Relaxed point defects in Mo (Im-3m)

Each is one defect in a periodic cell, named by the atoms that it adds and removes. Nearby atoms may have rearranged, and its site needn't be the most stable one. Unless it was free, the lattice is the bulk crystal's, which may come from another functional.

Pt in place of one Mo atom (Mo53Pt), relaxed in r2SCAN:
54
Lattice="0 0 -9.4528 0 9.4528 0 9.4528 0 0" pbc="T T T"
Mo 4.726 1.576 -7.877
Mo 1.576 4.726 -7.877
Mo 4.726 4.726 -7.881
Mo 7.877 4.726 -7.877
Mo 4.726 7.877 -7.877
Mo 1.604 1.604 -7.849
Mo 7.849 1.604 -7.849
Mo 1.604 7.849 -7.849
Mo 7.849 7.849 -7.849
Mo 0 0 -6.341
Mo 3.147 0 -6.305
Mo 6.305 0 -6.305
Mo 0 3.147 -6.305
Mo 3.157 3.157 -6.296
Mo 6.296 3.157 -6.296
Mo 0 6.305 -6.305
Mo 3.157 6.296 -6.296
Mo 6.296 6.296 -6.296
Mo 1.576 1.576 -4.726
Mo 4.726 1.571 -4.726
Mo 7.877 1.576 -4.726
Mo 1.571 4.726 -4.726
Mo 4.726 4.726 -4.726
Mo 7.881 4.726 -4.726
Mo 1.576 7.877 -4.726
Mo 4.726 7.881 -4.726
Mo 7.877 7.877 -4.726
Mo 3.157 3.157 -3.157
Mo 6.296 3.157 -3.157
Mo 3.157 6.296 -3.157
Mo 6.296 6.296 -3.157
Mo 0 0 -3.111
Mo 3.147 0 -3.147
Mo 6.305 0 -3.147
Mo 0 3.147 -3.147
Mo 0 6.305 -3.147
Mo 1.604 1.604 -1.604
Mo 4.726 1.576 -1.576
Mo 7.849 1.604 -1.604
Mo 1.576 4.726 -1.576
Mo 4.726 4.726 -1.571
Mo 7.877 4.726 -1.576
Mo 1.604 7.849 -1.604
Mo 7.849 7.849 -1.604
Mo 4.726 7.877 -1.576
Pt 0 0 0
Mo 3.111 0 0
Mo 6.341 0 0
Mo 0 3.111 0
Mo 3.147 3.147 0
Mo 6.305 3.147 0
Mo 0 6.341 0
Mo 3.147 6.305 0
Mo 6.305 6.305 0
